Relaxed structures: I4122 CdAs2(110) on Pmc21 ScAlN2(100) [wurtzite (11-20)]

2 cells of CdAs2(110) on 2 of ScAlN2(100), with [001] along [001]; the film is strained by +5.0% and +4.6% in the plane and −2.5% along its normal. The learned potential PET-MAD placed the film on the substrate, for up to three pairs of terminations. DFT then relaxed up to 6 Å on each side of the interface, with the rest of the substrate held and the rest of the film rigid, and the same atoms of each slab alone.

The interface (24 Al, 32 As, 16 Cd, 48 N and 24 Sc atoms), relaxed in r2SCAN+rVV10:
144
Lattice="4.9339 0 0 0 11.8311 0 0 0 53.76" pbc="T T F"
N 1.918 2.082 6.521
N 4.385 3.836 6.521
N 1.918 7.997 6.521
N 4.385 9.751 6.521
Al 0.166 2.229 6.83
Al 2.633 3.689 6.83
Al 0.166 8.144 6.83
Al 2.633 9.604 6.83
Sc 2.455 1.004 8.138
Sc 4.923 4.914 8.139
Sc 2.455 6.919 8.138
Sc 4.923 10.83 8.139
N 4.599 1.103 8.225
N 2.132 4.816 8.224
N 4.599 7.018 8.225
N 2.132 10.731 8.224
N 1.971 2.114 9.828
N 4.437 3.802 9.827
N 1.971 8.029 9.828
N 4.437 9.717 9.827
Al 0.088 2.025 9.879
Al 2.554 3.891 9.878
Al 0.088 7.941 9.879
Al 2.554 9.806 9.878
Sc 2.464 1.038 11.506
N 4.626 1.085 11.506
N 2.159 4.83 11.506
Sc 4.931 4.878 11.506
Sc 2.464 6.953 11.506
N 4.626 7.001 11.506
N 2.159 10.746 11.506
Sc 4.931 10.793 11.506
Al 0.092 2.013 13.167
N 1.97 2.132 13.167
N 4.437 3.784 13.167
Al 2.559 3.903 13.167
Al 0.092 7.928 13.167
N 1.97 8.047 13.167
N 4.437 9.7 13.167
Al 2.559 9.818 13.167
Sc 2.464 1.038 14.828
N 4.626 1.085 14.828
N 2.159 4.83 14.828
Sc 4.931 4.878 14.828
Sc 2.464 6.953 14.828
N 4.626 7.001 14.828
N 2.159 10.746 14.828
Sc 4.931 10.793 14.828
Al 0.092 2.013 16.489
N 1.97 2.132 16.489
N 4.437 3.784 16.489
Al 2.559 3.903 16.489
Al 0.092 7.928 16.489
N 1.97 8.047 16.489
N 4.437 9.7 16.489
Al 2.559 9.818 16.489
Sc 2.464 1.038 18.15
N 4.626 1.085 18.15
N 2.159 4.83 18.15
Sc 4.931 4.878 18.15
Sc 2.464 6.953 18.15
N 4.626 7.001 18.15
N 2.159 10.746 18.15
Sc 4.931 10.793 18.15
Al 0.092 2.013 19.811
N 1.97 2.132 19.811
N 4.437 3.784 19.811
Al 2.559 3.903 19.811
Al 0.092 7.928 19.811
N 1.97 8.047 19.811
N 4.437 9.7 19.811
Al 2.559 9.818 19.811
N 4.61 1.06 21.422
N 2.142 4.853 21.424
Sc 2.444 1.013 21.485
Sc 4.918 4.891 21.468
Sc 2.448 6.969 21.483
N 4.611 7.014 21.454
N 2.145 10.72 21.457
Sc 4.914 10.775 21.507
Al 0.055 1.991 23.067
N 1.934 2.134 23.135
N 4.4 3.785 23.13
Al 2.513 3.905 23.064
Al 0.077 7.928 23.091
N 1.958 8.043 23.199
N 4.425 9.7 23.241
Al 2.533 9.859 23.162
N 4.492 1.033 24.587
N 2.011 4.887 24.586
N 4.562 6.816 24.614
N 2.071 10.965 24.616
Sc 4.904 4.739 24.824
Sc 2.39 6.814 24.777
Sc 0.002 10.937 24.837
Sc 2.431 1.115 24.853
Cd 4.726 8.097 26.302
As 4.157 3.337 27.322
As 0.533 1.27 27.384
As 1.455 9.584 27.649
As 2.499 7.355 27.688
Cd 0.939 5.156 28.405
Cd 3.583 11.523 28.688
As 2.926 3.492 29.459
As 1.662 1.373 29.585
As 3.962 7.261 29.676
As 0.147 9.46 29.728
Cd 4.685 2.476 31.296
Cd 2.145 8.384 31.341
As 2.771 1.42 33.026
As 1.571 3.562 33.026
As 0.304 7.336 33.026
As 4.038 9.478 33.026
Cd 3.406 5.449 34.082
Cd 0.939 11.364 34.082
As 4.04 1.427 35.114
As 0.309 3.561 35.118
As 1.573 7.343 35.114
As 2.776 9.476 35.118
Cd 2.171 2.489 36.83
Cd 4.638 8.405 36.83
As 0.304 1.42 38.541
As 4.038 3.562 38.541
As 2.771 7.336 38.541
As 1.571 9.478 38.541
Cd 0.939 5.449 39.597
Cd 3.406 11.364 39.597
As 1.573 1.427 40.629
As 2.776 3.561 40.633
As 4.04 7.343 40.629
As 0.309 9.476 40.633
Cd 4.638 2.489 42.345
Cd 2.171 8.405 42.345
As 2.762 1.389 44.041
As 1.583 3.56 44.053
As 0.334 7.336 44.085
As 4.011 9.45 44.087
Cd 3.273 5.668 44.998
Cd 1.074 11.113 44.998
As 4.162 1.339 46.071
As 0.192 3.619 46.089
As 1.552 7.354 46.197
As 2.793 9.427 46.2
Cd 2.158 2.427 47.289

The strained slab of I4122 CdAs2(110) alone (32 As and 16 Cd atoms), relaxed in r2SCAN+rVV10:
48
Lattice="4.9339 0 0 0 11.8311 0 0 0 34.56" pbc="T T F"
Cd 4.662 8.346 6.955
As 0.387 1.404 7.892
As 4.004 3.458 7.892
As 2.655 7.19 8.056
As 1.736 9.503 8.055
Cd 0.799 5.074 9.125
Cd 3.592 11.619 9.124
As 1.563 1.368 10.056
As 2.828 3.495 10.056
As 4.082 7.237 10.083
As 0.31 9.457 10.082
Cd 4.662 2.432 11.776
Cd 2.195 8.348 11.77
As 2.796 1.361 13.478
As 1.596 3.503 13.478
As 0.329 7.276 13.478
As 4.063 9.418 13.478
Cd 3.431 5.389 14.534
Cd 0.965 11.305 14.534
As 4.065 1.368 15.566
As 0.334 3.501 15.57
As 1.598 7.283 15.566
As 2.801 9.417 15.57
Cd 2.196 2.43 17.282
Cd 4.663 8.345 17.282
As 0.329 1.361 18.993
As 4.063 3.503 18.993
As 2.796 7.276 18.993
As 1.596 9.418 18.993
Cd 0.965 5.389 20.049
Cd 3.431 11.305 20.049
As 1.598 1.368 21.081
As 2.801 3.501 21.085
As 4.065 7.283 21.081
As 0.334 9.417 21.085
Cd 4.663 2.43 22.797
Cd 2.196 8.345 22.797
As 2.787 1.33 24.493
As 1.608 3.501 24.506
As 0.359 7.276 24.537
As 4.036 9.39 24.539
Cd 3.298 5.608 25.45
Cd 1.099 11.054 25.451
As 4.187 1.279 26.523
As 0.217 3.559 26.541
As 1.577 7.294 26.649
As 2.818 9.367 26.652
Cd 2.183 2.367 27.741

The interface (24 Al, 32 As, 16 Cd, 48 N and 24 Sc atoms), relaxed in r2SCAN+rVV10:
144
Lattice="4.9339 0 0 0 11.8311 0 0 0 53.76" pbc="T T F"
Sc 2.434 1.011 6.628
Sc 4.901 4.91 6.63
Sc 2.434 6.927 6.628
Sc 4.901 10.825 6.63
N 4.542 0.983 6.764
N 2.078 4.938 6.764
N 4.542 6.899 6.764
N 2.078 10.853 6.764
Al 0.052 1.985 8.308
N 1.951 2.125 8.266
N 4.422 3.794 8.266
Al 2.521 3.933 8.308
Al 0.052 7.901 8.308
N 1.951 8.04 8.266
N 4.422 9.71 8.266
Al 2.521 9.849 8.308
Sc 2.454 1.039 9.969
N 4.621 1.086 9.995
N 2.154 4.832 9.995
Sc 4.924 4.878 9.971
Sc 2.454 6.955 9.969
N 4.621 7.002 9.995
N 2.154 10.748 9.995
Sc 4.924 10.793 9.971
Al 0.092 2.013 11.633
N 1.97 2.132 11.633
N 4.437 3.784 11.633
Al 2.559 3.903 11.633
Al 0.092 7.928 11.633
N 1.97 8.047 11.633
N 4.437 9.7 11.633
Al 2.559 9.818 11.633
Sc 2.464 1.038 13.293
N 4.626 1.085 13.293
N 2.159 4.83 13.293
Sc 4.931 4.878 13.293
Sc 2.464 6.953 13.293
N 4.626 7.001 13.293
N 2.159 10.746 13.293
Sc 4.931 10.793 13.293
Al 0.092 2.013 14.954
N 1.97 2.132 14.954
N 4.437 3.784 14.954
Al 2.559 3.903 14.954
Al 0.092 7.928 14.954
N 1.97 8.047 14.954
N 4.437 9.7 14.954
Al 2.559 9.818 14.954
Sc 2.464 1.038 16.615
N 4.626 1.085 16.615
N 2.159 4.83 16.615
Sc 4.931 4.878 16.615
Sc 2.464 6.953 16.615
N 4.626 7.001 16.615
N 2.159 10.746 16.615
Sc 4.931 10.793 16.615
Al 0.092 2.013 18.276
N 1.97 2.132 18.276
N 4.437 3.784 18.276
Al 2.559 3.903 18.276
Al 0.092 7.928 18.276
N 1.97 8.047 18.276
N 4.437 9.7 18.276
Al 2.559 9.818 18.276
Sc 2.464 1.038 19.937
N 4.626 1.085 19.937
N 2.159 4.83 19.937
Sc 4.931 4.878 19.937
Sc 2.464 6.953 19.937
N 4.626 7.001 19.937
N 2.159 10.746 19.937
Sc 4.931 10.793 19.937
Al 0.086 2.047 21.555
N 1.966 2.137 21.584
N 4.444 3.822 21.636
Al 2.557 3.912 21.605
Al 0.097 7.919 21.599
N 1.981 8.021 21.604
N 4.446 9.697 21.591
Al 2.564 9.793 21.557
Sc 2.447 1.035 23.231
N 4.581 1.099 23.185
N 2.143 10.783 23.173
N 2.133 4.774 23.287
Sc 2.454 6.91 23.304
N 4.624 6.973 23.257
Sc 4.919 10.811 23.271
Sc 4.918 4.882 23.367
Al 2.617 9.687 24.627
Al 0.085 2.1 24.677
Al 0.142 8.054 24.78
N 1.954 8.062 24.826
N 1.889 2.098 24.912
Al 2.575 3.83 24.871
N 4.39 9.736 24.86
N 4.397 3.748 25.026
Cd 2.275 0.468 26.357
As 2.123 5.228 27.03
Cd 0.097 3.645 27.331
As 0.92 7.31 27.282
As 0.566 10.614 27.401
As 4.46 1.007 27.564
Cd 2.925 8.607 28.702
As 3.39 4.824 29.092
As 4.745 6.868 29.418
As 2.948 1.085 29.529
As 1.725 10.769 29.543
Cd 1.855 5.735 31.123
Cd 4.566 11.642 31.165
As 1.417 0.827 32.864
As 0.15 4.601 32.863
As 3.885 6.743 32.864
As 2.617 10.516 32.863
Cd 3.253 2.714 33.919
Cd 0.786 8.629 33.919
As 0.155 0.825 34.955
As 1.419 4.608 34.951
As 2.622 6.741 34.955
As 3.886 10.523 34.951
Cd 4.485 5.67 36.667
Cd 2.018 11.585 36.667
As 3.885 0.827 38.378
As 2.617 4.601 38.378
As 1.417 6.743 38.378
As 0.15 10.516 38.378
Cd 0.786 2.714 39.434
Cd 3.253 8.629 39.434
As 2.622 0.825 40.47
As 3.886 4.608 40.466
As 0.155 6.741 40.47
As 1.419 10.523 40.466
Cd 2.018 5.67 42.182
Cd 4.485 11.585 42.182
As 1.39 0.799 43.924
As 0.141 4.57 43.878
As 3.897 6.74 43.891
As 2.647 10.516 43.922
Cd 3.387 2.463 44.836
Cd 0.652 8.848 44.835
As 1.541 4.519 45.908
As 2.505 6.799 45.926
As 0.172 0.776 46.037
As 3.865 10.534 46.034
Cd 4.471 5.607 47.126
